Relaxed structures from a DFT study of these cases:
- solid Cu4(C9H18N3)2(hmds)2 (C9H18N3 has SMILES CCN(CC)C(=[N-])N1CCCC1); molecular crystal, 1 formula unit per primitive cell
- gaseous Cu4(C9H18N3)2(hmds)2 (C9H18N3 has SMILES CCN(CC)C(=[N-])N1CCCC1); 1 formula unit per primitive cell

They can include metastable forms, forms that only their symmetry keeps from distorting, and reference structures, such as a clean host or a free molecule. Many lattices were held, and may come from another functional.

The crystal (Cu2Si2C15H36N4), relaxed in rev-vdW-DF2 with the lattice free:
{"group": "P-1", "cell": {"a": 9.431, "b": 10.606, "c": 12.614, "alpha": 67.51, "beta": 68.74, "gamma": 75.89}, "sites": [["C", "2i", 0.0079, 0.1041, 0.7857], ["C", "2i", 0.1034, 0.3733, 0.919], ["C", "2i", 0.1209, 0.6487, 0.4874], ["C", "2i", 0.1219, 0.532, 0.6057], ["C", "2i", 0.1274, 0.1317, 0.8266], ["C", "2i", 0.1974, 0.023, 0.3971], ["C", "2i", 0.2022, 0.3043, 0.2051], ["C", "2i", 0.2215, 0.7505, 0.7596], ["C", "2i", 0.2327, 0.3242, 0.8231], ["C", "2i", 0.2612, 0.2921, 0.6339], ["C", "2i", 0.2898, 0.64, 0.411], ["C", "2i", 0.3025, 0.7555, 0.9737], ["C", "2i", 0.3376, 0.4845, 0.4426], ["C", "2i", 0.3788, 0.0493, 0.1362], ["C", "2i", 0.4676, 0.5405, 0.8524], ["Cu", "2i", 0.4135, 0.1862, 0.4337], ["Cu", "2i", 0.4188, 0.0191, 0.655], ["H", "2i", 0.0145, 0.4845, 0.6524], ["H", "2i", 0.017, 0.4475, 0.8796], ["H", "2i", 0.0293, 0.9981, 0.158], ["H", "2i", 0.0453, 0.2877, 0.9925], ["H", "2i", 0.0491, 0.6292, 0.4442], ["H", "2i", 0.0551, 0.1061, 0.6915], ["H", "2i", 0.0754, 0.749, 0.5011], ["H", "2i", 0.0778, 0.1275, 0.9214], ["H", "2i", 0.0916, 0.2864, 0.2056], ["H", "2i", 0.0937, 0.8183, 0.2062], ["H", "2i", 0.0992, 0.0039, 0.3797], ["H", "2i", 0.1411, 0.6742, 0.8199], ["H", "2i", 0.1413, 0.5701, 0.6689], ["H", "2i", 0.1487, 0.4236, 0.9598], ["H", "2i", 0.1515, 0.072, 0.4678], ["H", "2i", 0.1565, 0.8539, 0.7473], ["H", "2i", 0.1786, 0.3627, 0.2669], ["H", "2i", 0.2125, 0.6882, 0.0336], ["H", "2i", 0.2274, 0.05, 0.8224], ["H", "2i", 0.2517, 0.8625, 0.9666], ["H", "2i", 0.2589, 0.369, 0.1136], ["H", "2i", 0.2615, 0.9229, 0.4333], ["H", "2i", 0.2673, 0.7356, 0.6707], ["H", "2i", 0.2761, 0.0376, 0.1199], ["H", "2i", 0.2963, 0.4102, 0.7569], ["H", "2i", 0.3065, 0.442, 0.387], ["H", "2i", 0.3071, 0.6916, 0.3138], ["H", "2i", 0.3167, 0.2458, 0.8647], ["H", "2i", 0.3577, 0.6863, 0.4388], ["H", "2i", 0.3888, 0.4753, 0.9321], ["H", "2i", 0.3916, 0.7297, 0.0186], ["H", "2i", 0.4218, 0.4794, 0.1298], ["H", "2i", 0.4407, 0.9456, 0.1658], ["H", "2i", 0.4537, 0.1077, 0.0496], ["H", "2i", 0.4618, 0.4542, 0.43], ["H", "2i", 0.4851, 0.5057, 0.7764], ["N", "2i", 0.1774, 0.2674, 0.7575], ["N", "2i", 0.2502, 0.4306, 0.569], ["N", "2i", 0.338, 0.197, 0.5869], ["N", "2i", 0.4831, 0.1598, 0.2809], ["Si", "2i", 0.3219, 0.1349, 0.2545], ["Si", "2i", 0.3825, 0.7268, 0.8229]]}

A free molecule (30 C, 4 Cu, 72 H, 8 N and 4 Si atoms), relaxed in rev-vdW-DF2:
118
pbc="F F F"
H 0.822 0.602 -5.796
H -0.5 1.578 -5.095
H 0.11 0.149 -4.222
H 5.277 3.134 -4.916
H 3.638 3.14 -5.594
H 4.641 1.677 -5.732
H -0.822 -0.602 5.796
H 0.5 -1.578 5.095
H -0.11 -0.149 4.222
H -5.277 -3.134 4.916
H -3.638 -3.14 5.594
H -4.641 -1.677 5.732
H 1.696 2.728 -4.789
H 0.992 2.298 -3.214
H 4.632 1.426 -3.22
H 3.622 2.872 -3.066
H -1.696 -2.728 4.789
H -0.992 -2.298 3.214
H -4.632 -1.426 3.22
H -3.622 -2.872 3.066
H 2.828 -2.579 -2.112
H 3.992 -1.606 -1.184
H 5.112 -0.457 -4.519
H 3.532 -0.845 -5.239
H -2.828 2.579 2.112
H -3.992 1.606 1.184
H -5.112 0.457 4.519
H -3.532 0.845 5.239
H 4.876 -3.83 -2.539
H 5.861 -2.344 -2.581
H 5.463 -2.808 -4.989
H 3.756 -3.2 -4.657
H -4.876 3.83 2.539
H -5.861 2.344 2.581
H -5.463 2.808 4.989
H -3.756 3.2 4.657
H 2.567 2.754 2.624
H 1.029 1.86 2.772
H 2.198 1.409 1.51
H 1.991 4.975 -0.908
H 3.079 4.777 0.488
H 2.912 3.465 -0.707
H -0.663 4.507 2.478
H 0.933 5.29 2.593
H -0.166 5.713 1.262
H -2.323 5.102 0.543
H -3.28 5.097 -0.956
H -3.462 3.774 0.212
H 0.32 4.39 -2.834
H -1.261 5.187 -3.028
H -0.189 5.658 -1.693
H -2.821 1.521 -1.637
H -3.01 2.74 -2.925
H -1.581 1.671 -2.898
H -2.567 -2.754 -2.624
H -1.029 -1.86 -2.772
H -2.198 -1.409 -1.51
H -1.991 -4.975 0.908
H -3.079 -4.777 -0.488
H -2.912 -3.465 0.707
H 0.663 -4.507 -2.478
H -0.933 -5.29 -2.593
H 0.166 -5.713 -1.262
H 2.323 -5.102 -0.543
H 3.28 -5.097 0.956
H 3.462 -3.774 -0.212
H -0.32 -4.39 2.834
H 1.261 -5.187 3.028
H 0.189 -5.658 1.693
H 2.821 -1.521 1.637
H 3.01 -2.74 2.925
H 1.581 -1.671 2.898
C 2.577 0.098 -2.904
C -2.577 -0.098 2.904
N 2.663 1.153 -3.857
N -2.663 -1.153 3.857
N 3.549 -0.857 -3.117
N -3.549 0.857 3.117
N 1.699 0.031 -1.955
N -1.699 -0.031 1.955
C 0.405 0.998 -4.857
C 4.379 2.517 -5.071
C -0.405 -0.998 4.857
C -4.379 -2.517 5.071
C 1.429 1.875 -4.147
C 3.853 2.011 -3.731
C -1.429 -1.875 4.147
C -3.853 -2.011 3.731
C 3.754 -1.972 -2.198
C 4.211 -1.092 -4.41
C -3.754 1.972 2.198
C -4.211 1.092 4.41
C 4.882 -2.775 -2.849
C 4.606 -2.57 -4.344
C -4.882 2.775 2.849
C -4.606 2.57 4.344
C 1.76 2.264 2.052
C 2.361 4.252 -0.166
C 0.19 4.879 1.888
C -2.73 4.454 -0.248
C -0.542 4.798 -2.287
C -2.276 2.245 -2.266
C -1.76 -2.264 -2.052
C -2.361 -4.252 0.166
C -0.19 -4.879 -1.888
C 2.73 -4.454 0.248
C 0.542 -4.798 2.287
C 2.276 -2.245 2.266
N -0.232 2.694 -0.146
N 0.232 -2.694 0.146
Si 0.973 3.499 0.866
Si -1.391 3.513 -1.193
Si -0.973 -3.499 -0.866
Si 1.391 -3.513 1.193
Cu 0.705 1.345 -1.12
Cu 1.055 -1.329 -0.893
Cu -1.055 1.329 0.893
Cu -0.705 -1.345 1.12

A free molecule (30 C, 4 Cu, 72 H, 8 N and 4 Si atoms), relaxed in rev-vdW-DF2:
118
pbc="F F F"
H 0.12 1.275 -5.38
H -1.19 2.011 -4.411
H -0.242 0.658 -3.742
H 4.24 4.226 -5.336
H 2.523 3.951 -5.692
H 3.693 2.632 -5.929
H -0.053 -1.229 5.559
H 1.291 -1.909 4.597
H 0.296 -0.593 3.926
H -3.915 -4.722 2.724
H -3.249 -3.381 1.75
H -2.153 -4.538 2.545
H 0.852 3.461 -4.402
H 0.464 2.887 -2.764
H 4.157 2.59 -3.446
H 2.996 3.904 -3.197
H -0.694 -3.445 4.561
H -0.307 -2.833 2.933
H -2.93 -3.698 4.811
H -4.067 -2.602 4.009
H 3.269 -1.477 -1.854
H 4.373 -0.26 -1.172
H 4.779 0.77 -4.709
H 3.192 0.086 -5.139
H -4.553 -0.814 5.122
H -2.934 -0.167 5.475
H -3.204 1.565 2.289
H -4.369 0.399 1.619
H 5.413 -2.413 -2.525
H 6.114 -0.8 -2.819
H 5.432 -1.533 -5.095
H 3.883 -2.149 -4.458
H -5.153 1.472 5.664
H -3.64 2.107 4.962
H -5.288 2.49 3.149
H -5.99 0.871 3.402
H -2.667 -2.142 -2.812
H -2.684 -1.865 -1.049
H -1.676 -0.842 -2.096
H 1.153 -3.823 -3.419
H -0.386 -3.457 -4.237
H 0.673 -2.13 -3.694
H -1.85 -4.853 -0.488
H -2.089 -5.043 -2.243
H -0.579 -5.597 -1.491
H 0.369 -5.705 0.679
H 1.843 -5.653 1.672
H 0.428 -4.678 2.13
H 3.195 -3.705 -1.807
H 3.62 -4.975 -0.633
H 2.201 -5.176 -1.681
H 2.239 -2.089 2.14
H 3.589 -3.216 1.837
H 3.346 -1.796 0.783
H 2.528 2.428 2.985
H 2.6 2.118 1.228
H 1.631 1.058 2.276
H -1.403 3.879 3.475
H 0.148 3.676 4.326
H -0.789 2.244 3.825
H 1.789 5.283 2.331
H 0.264 5.724 1.533
H 1.6 5.034 0.577
H -0.6 5.697 -0.71
H -2.065 5.543 -1.705
H -0.606 4.612 -2.117
H -3.811 4.92 0.595
H -2.425 5.181 1.673
H -3.395 3.695 1.818
H -2.309 1.947 -2.024
H -3.712 3.019 -1.768
H -3.401 1.659 -0.653
C 2.384 0.98 -2.762
C -2.307 -0.954 3.009
N 2.163 2.024 -3.688
N -2.053 -2.047 3.875
N 3.529 0.256 -3.05
N -3.413 -0.225 3.408
N 1.605 0.71 -1.762
N -1.594 -0.663 1.968
C -0.184 1.565 -4.362
C 3.43 3.482 -5.282
C 0.268 -1.504 4.543
C -3.099 -3.986 2.659
C 0.807 2.561 -3.77
C 3.228 3.027 -3.839
C -0.678 -2.535 3.938
C -3.088 -3.092 3.903
C 4.056 -0.737 -2.114
C 4.021 0.018 -4.418
C -3.808 -0.053 4.817
C -3.984 0.823 2.562
C 5.191 -1.401 -2.894
C 4.657 -1.373 -4.331
C -4.431 1.346 4.845
C -5.056 1.457 3.449
C -2.041 -1.872 -1.944
C 0.295 -3.133 -3.432
C -1.344 -4.805 -1.466
C 1.016 -5.042 1.273
C 2.777 -4.438 -1.1
C 2.826 -2.586 1.349
C 1.938 2.104 2.11
C -0.492 3.264 3.527
C 1.077 4.98 1.545
C -1.215 4.983 -1.279
C -2.97 4.414 1.1
C -2.92 2.448 -1.254
N 0.462 -2.609 -0.461
N -0.573 2.654 0.565
Si -0.616 -3.093 -1.778
Si 1.717 -3.627 0.239
Si 0.448 3.235 1.887
Si -1.864 3.587 -0.19
Cu 1.137 -0.909 -1.013
Cu 0.484 1.722 -0.712
Cu -0.525 -1.674 0.864
Cu -1.184 0.953 1.182
